Relaxed surfaces of TaNi2Cu3O6 (C2/m)

Miller indices refer to the conventional cell with roughly a = 5.3 Å, b = 9.2 Å, c = 6.0 Å, beta = 107.1°. A slab's termination, or an adsorbate's site, needn't be the most stable one. Unless it was free, the lattice is the bulk crystal's, which may come from another functional.

A (010) slab (12 Cu, 8 Ni, 24 O and 4 Ta atoms), relaxed in r2SCAN+U:
48
Lattice="5.2693 0 0 -1.7567 11.5734 0 0 0 22.5644" pbc="T T F"
O 1.059 1.035 7.646
O 0.657 4.713 7.678
Ni 4.357 5.756 7.685
O 2.818 6.824 7.651
O 2.411 10.502 7.675
Ni 0.839 11.539 7.682
Cu 0.883 2.876 7.782
Cu 2.641 8.666 7.784
Ta 5.224 0.02 8.935
Ta 1.715 5.805 8.936
O 3.631 1.141 9.031
O 3.385 4.707 9.025
O 0.123 6.927 9.029
O -0.129 10.497 9.025
Cu 3.488 2.923 9.164
Cu -0.027 8.711 9.16
O 0.815 1.049 10.488
O 0.921 4.741 10.488
O 2.576 6.835 10.49
O 2.678 10.527 10.487
Ni 2.619 0.01 10.555
Cu 0.864 2.894 10.557
Ni 4.378 5.795 10.558
Cu 2.629 8.681 10.56
Cu 3.5 2.903 12.027
Ni 1.758 5.781 12.028
Cu -0.01 8.689 12.025
Ni 3.51 11.568 12.025
O 3.449 1.055 12.095
O 3.556 4.748 12.099
O -0.06 6.843 12.098
O 0.043 10.533 12.095
Cu 0.891 2.86 13.409
Cu 2.648 8.644 13.424
O 0.742 4.643 13.54
O 0.984 1.075 13.561
Ta -0.831 5.77 13.649
O 2.745 6.858 13.563
O 2.492 10.429 13.551
Ta 0.914 11.559 13.645
Cu 3.495 2.922 14.802
Cu -0.019 8.708 14.804
Ni 0.029 0.047 14.899
O 3.726 1.086 14.9
O 3.331 4.766 14.946
Ni 1.799 5.844 14.911
O 0.218 6.873 14.909
O -0.194 10.55 14.937

A (010) slab with CO added as an adsorbate (1 C, 12 Cu, 8 Ni, 25 O and 4 Ta atoms), relaxed in r2SCAN+U with the first 16 atoms held:
50
Lattice="5.2693 0 0 -1.7567 11.5734 0 0 0 22.5644" pbc="T T F"
O 0.98 1.063 6.34
O 0.763 4.729 6.34
O 2.738 6.851 6.338
O 2.518 10.516 6.339
Ni 2.627 0.004 6.414
Ni 4.385 5.791 6.413
Cu 0.871 2.896 6.467
Cu 2.63 8.683 6.463
Ta 5.262 0.001 7.658
Ta 1.75 5.79 7.657
O 3.586 1.084 7.769
O 3.428 4.709 7.768
O 0.075 6.873 7.767
O -0.085 10.496 7.771
Cu 3.507 2.897 7.891
Cu -0.01 8.684 7.891
O 0.813 1.056 9.208
O 0.935 4.741 9.212
O 2.566 6.843 9.205
O 2.686 10.525 9.208
Ni 2.627 0.001 9.314
Cu 0.877 2.899 9.271
Ni 4.386 5.795 9.308
Cu 2.628 8.683 9.27
Ni 5.262 0.005 10.745
Cu 3.502 2.895 10.776
O 3.564 4.734 10.827
Ni 1.75 5.799 10.76
Cu -0.013 8.673 10.786
O 3.448 1.054 10.852
O -0.069 6.831 10.85
O 0.049 10.518 10.855
Cu 0.898 2.926 12.208
Cu 2.631 8.673 12.171
O 0.953 1.102 12.288
O 2.698 6.859 12.305
O 2.544 10.489 12.281
Ta 2.623 0.005 12.392
O 0.838 4.748 12.359
Ta 4.376 5.747 12.392
Ni 5.262 0 13.637
Cu 3.507 2.855 13.579
Cu -0.066 8.708 13.591
O 3.615 1.033 13.734
O 3.416 4.672 13.687
O -0.009 6.886 13.707
O -0.119 10.532 13.725
Ni 1.749 5.87 13.757
C 2.474 6.745 15.377
O 2.912 7.201 16.307

A (010) slab with CO added as an adsorbate (1 C, 12 Cu, 8 Ni, 25 O and 4 Ta atoms, net moment 2 μB), relaxed in r2SCAN+U with the first 16 atoms held:
50
Lattice="5.2693 0 0 -1.7567 11.5734 0 0 0 22.5644" pbc="T T F"
O 0.98 1.063 6.34
O 0.763 4.729 6.34
O 2.738 6.851 6.338
O 2.518 10.516 6.339
Ni 2.627 0.004 6.414
Ni 4.385 5.791 6.413
Cu 0.871 2.896 6.467
Cu 2.63 8.683 6.463
Ta 5.262 0.001 7.658
Ta 1.75 5.79 7.657
O 3.586 1.084 7.769
O 3.428 4.709 7.768
O 0.075 6.873 7.767
O -0.085 10.496 7.771
Cu 3.507 2.897 7.891
Cu -0.01 8.684 7.891
O 0.811 1.059 9.207
O 0.934 4.74 9.211
O 2.566 6.842 9.203
O 2.687 10.527 9.209
Ni 2.625 0.004 9.314
Cu 0.872 2.901 9.269
Ni 4.388 5.795 9.307
Cu 2.626 8.684 9.27
Ni 5.258 0.019 10.746
O 3.443 1.059 10.849
Cu 3.516 2.895 10.771
O 3.576 4.731 10.83
Ni 1.739 5.803 10.763
O -0.056 6.841 10.843
Cu -0.003 8.686 10.788
O 0.045 10.533 10.857
Cu 2.618 8.721 12.14
Cu 0.858 2.958 12.228
O 2.723 6.925 12.234
O 0.947 1.13 12.308
O 2.54 10.527 12.285
Ta 2.605 0.026 12.401
O 0.806 4.782 12.353
Ta 4.296 5.825 12.374
Ni 5.262 0.007 13.645
Cu 3.45 2.872 13.572
O 3.296 4.689 13.634
Cu -0.024 8.652 13.579
O 3.607 1.049 13.742
O 0.033 6.813 13.746
O -0.123 10.494 13.693
Ni 1.633 5.707 13.824
C 2.209 6.385 15.422
O 2.576 6.81 16.401

A (010) slab with CO added as an adsorbate (1 C, 12 Cu, 8 Ni, 25 O and 4 Ta atoms), relaxed in r2SCAN+U with the first 16 atoms held:
50
Lattice="5.2693 0 0 -1.7567 11.5734 0 0 0 22.5644" pbc="T T F"
O 0.98 1.063 6.34
O 0.763 4.729 6.34
O 2.738 6.851 6.338
O 2.518 10.516 6.339
Ni 2.627 0.004 6.414
Ni 4.385 5.791 6.413
Cu 0.871 2.896 6.467
Cu 2.63 8.683 6.463
Ta 5.262 0.001 7.658
Ta 1.75 5.79 7.657
O 3.586 1.084 7.769
O 3.428 4.709 7.768
O 0.075 6.873 7.767
O -0.085 10.496 7.771
Cu 3.507 2.897 7.891
Cu -0.01 8.684 7.891
O 0.814 1.056 9.207
O 0.935 4.74 9.211
O 2.566 6.844 9.205
O 2.686 10.526 9.209
Ni 2.626 0.001 9.314
Cu 0.877 2.899 9.27
Ni 4.387 5.796 9.308
Cu 2.628 8.684 9.27
Ni 5.263 0.007 10.745
Cu 3.502 2.896 10.776
O 3.564 4.736 10.828
Ni 1.748 5.802 10.758
O -0.068 6.832 10.85
Cu -0.014 8.673 10.789
O 3.448 1.056 10.851
O 0.048 10.518 10.856
Cu 0.901 2.93 12.21
Cu 2.639 8.677 12.172
O 0.954 1.106 12.286
O 2.701 6.863 12.298
O 2.545 10.493 12.286
Ta 2.623 0.006 12.391
O 0.838 4.752 12.365
Ta 4.376 5.743 12.394
Ni 5.262 0.011 13.637
Cu 3.5 2.862 13.574
Cu -0.073 8.712 13.591
O 3.613 1.041 13.731
O 3.408 4.679 13.689
O -0.016 6.891 13.708
O -0.121 10.537 13.727
Ni 1.749 5.885 13.754
C 2.449 6.83 15.349
O 2.851 7.34 16.268

A (010) slab with H2O added as an adsorbate (12 Cu, 2 H, 8 Ni, 25 O and 4 Ta atoms, net moment 2 μB), relaxed in r2SCAN+U with the first 16 atoms held:
51
Lattice="5.2693 0 0 -1.7567 11.5734 0 0 0 22.5644" pbc="T T F"
O 0.98 1.063 6.34
O 0.763 4.729 6.34
O 2.738 6.851 6.338
O 2.518 10.516 6.339
Ni 2.627 0.004 6.414
Ni 4.385 5.791 6.413
Cu 0.871 2.896 6.467
Cu 2.63 8.683 6.463
Ta 5.262 0.001 7.658
Ta 1.75 5.79 7.657
O 3.586 1.084 7.769
O 3.428 4.709 7.768
O 0.075 6.873 7.767
O -0.085 10.496 7.771
Cu 3.507 2.897 7.891
Cu -0.01 8.684 7.891
O 0.81 1.061 9.208
O 0.93 4.743 9.213
O 2.57 6.845 9.193
O 2.687 10.532 9.213
Ni 2.623 0.003 9.316
Cu 0.871 2.904 9.27
Ni -0.88 5.804 9.31
Cu 2.631 8.688 9.262
Ni 5.255 0.029 10.748
Cu 3.505 2.891 10.769
O 3.565 4.725 10.826
Ni 1.734 5.816 10.763
O -0.034 6.842 10.85
Cu 0.001 8.689 10.79
O 3.436 1.058 10.85
O 0.044 10.538 10.867
O 2.79 6.995 12.134
Cu 2.655 8.772 12.09
Cu 0.842 2.968 12.246
O 0.941 1.141 12.314
O 2.539 10.558 12.303
Ta 2.595 0.037 12.408
O 0.78 4.791 12.357
Ta 4.258 5.816 12.362
Cu 3.411 2.901 13.576
O 3.21 4.724 13.628
Cu -0.05 8.631 13.589
Ni 5.26 0.033 13.655
O 3.597 1.073 13.743
O -0.127 10.484 13.693
Ni 1.551 5.661 13.812
O -0.016 6.777 13.807
H 3.342 6.612 15.096
H 2.123 7.576 15.156
O 2.381 6.649 15.265

A (010) slab with H2O added as an adsorbate (12 Cu, 2 H, 8 Ni, 25 O and 4 Ta atoms), relaxed in r2SCAN+U with the first 16 atoms held:
51
Lattice="5.2693 0 0 -1.7567 11.5734 0 0 0 22.5644" pbc="T T F"
O 0.98 1.063 6.34
O 0.763 4.729 6.34
O 2.738 6.851 6.338
O 2.518 10.516 6.339
Ni 2.627 0.004 6.414
Ni 4.385 5.791 6.413
Cu 0.871 2.896 6.467
Cu 2.63 8.683 6.463
Ta 5.262 0.001 7.658
Ta 1.75 5.79 7.657
O 3.586 1.084 7.769
O 3.428 4.709 7.768
O 0.075 6.873 7.767
O -0.085 10.496 7.771
Cu 3.507 2.897 7.891
Cu -0.01 8.684 7.891
O 0.814 1.056 9.208
O 0.93 4.741 9.21
O 2.567 6.842 9.204
O 2.687 10.524 9.207
Cu 0.873 2.899 9.27
Ni 4.386 5.799 9.311
Cu 2.629 8.682 9.269
Ni 0.87 11.572 9.313
Ni 5.265 0.002 10.743
O 3.451 1.049 10.849
Cu 3.501 2.888 10.771
O 3.558 4.729 10.825
Ni 1.743 5.801 10.76
Cu -0.015 8.675 10.791
O -0.067 6.836 10.864
O 0.05 10.518 10.855
Cu 0.889 2.923 12.207
Cu 2.639 8.674 12.161
O 0.957 1.1 12.288
O 0.819 4.745 12.348
O 2.7 6.86 12.285
O 2.546 10.488 12.286
Ta 2.626 0.007 12.391
Ta 4.364 5.725 12.385
Ni -0.001 0.002 13.633
Cu 3.503 2.857 13.579
Cu -0.076 8.69 13.597
O 3.619 1.033 13.733
O 3.396 4.676 13.679
O -0.114 10.519 13.716
Ni 1.747 5.874 13.755
O -0.047 6.862 13.783
H 3.661 6.877 14.976
O 2.723 6.874 15.274
H 2.454 7.799 15.313

A (010) slab (12 Cu, 8 Ni, 24 O and 4 Ta atoms), relaxed in r2SCAN+U with the first 16 atoms held:
48
Lattice="5.2693 0 0 -1.7567 11.5734 0 0 0 22.5644" pbc="T T F"
O 0.98 1.063 6.34
O 0.763 4.729 6.34
O 2.738 6.851 6.338
O 2.518 10.516 6.339
Ni 2.627 0.004 6.414
Ni 4.385 5.791 6.413
Cu 0.871 2.896 6.467
Cu 2.63 8.683 6.463
Ta 5.262 0.001 7.658
Ta 1.75 5.79 7.657
O 3.586 1.084 7.769
O 3.428 4.709 7.768
O 0.075 6.873 7.767
O -0.085 10.496 7.771
Cu 3.507 2.897 7.891
Cu -0.01 8.684 7.891
O 0.812 1.055 9.207
O 0.931 4.739 9.207
O 2.569 6.841 9.206
O 2.687 10.525 9.208
Ni 2.628 0.004 9.316
Cu 0.871 2.897 9.27
Ni 4.385 5.791 9.315
Cu 2.628 8.683 9.271
Ni 5.263 0.004 10.746
Ni 1.75 5.791 10.745
Cu 3.508 2.897 10.79
Cu -0.005 8.683 10.791
O 3.447 1.055 10.854
O 3.566 4.739 10.853
O -0.065 6.842 10.853
O 0.052 10.525 10.854
Cu 0.871 2.897 12.173
Cu 2.631 8.684 12.173
O 0.952 1.085 12.293
O 0.796 4.71 12.291
O 2.71 6.872 12.292
O 2.551 10.497 12.293
Ta 2.629 0.001 12.403
Ta 4.385 5.789 12.402
Ni 5.265 0.004 13.649
Cu 3.509 2.897 13.594
Ni 1.752 5.792 13.647
Cu -0.003 8.684 13.598
O 3.617 1.064 13.72
O 3.399 4.73 13.722
O 0.104 6.851 13.719
O -0.114 10.516 13.723
